Relaxed crystal structures

ScSbO3 (R-3), relaxed in HSE06:
{"group": "R-3", "cell": {"a": 5.279, "c": 23.493}, "sites": [["Sb", "6c", 0, 0, 0.4124], ["Sc", "6c", 0, 0, 0.1667], ["O", "18f", 0.3335, -0.005, 0.2146]]}

YBiO3 (R-3), relaxed in HSE06:
{"group": "R-3", "cell": {"a": 5.72, "c": 20.012}, "sites": [["Bi", "6c", 0, 0, 0.3938], ["Y", "6c", 0, 0, 0.1653], ["O", "18f", 0.3306, -0.0097, 0.2256]]}

ScAlO3 (R-3), relaxed in HSE06:
{"group": "R-3", "cell": {"a": 5.026, "c": 13.705}, "sites": [["Sc", "6c", 0, 0, 0.3614], ["Al", "6c", 0, 0, 0.153], ["O", "18f", 0.3139, 0.0248, 0.2447]]}

TlTaO3 (R-3), relaxed in HSE06:
{"group": "R-3", "cell": {"a": 5.345, "c": 24.953}, "sites": [["Tl", "6c", 0, 0, 0.3956], ["Ta", "6c", 0, 0, 0.1667], ["O", "18f", 0.3334, 0.0558, 0.2107]]}
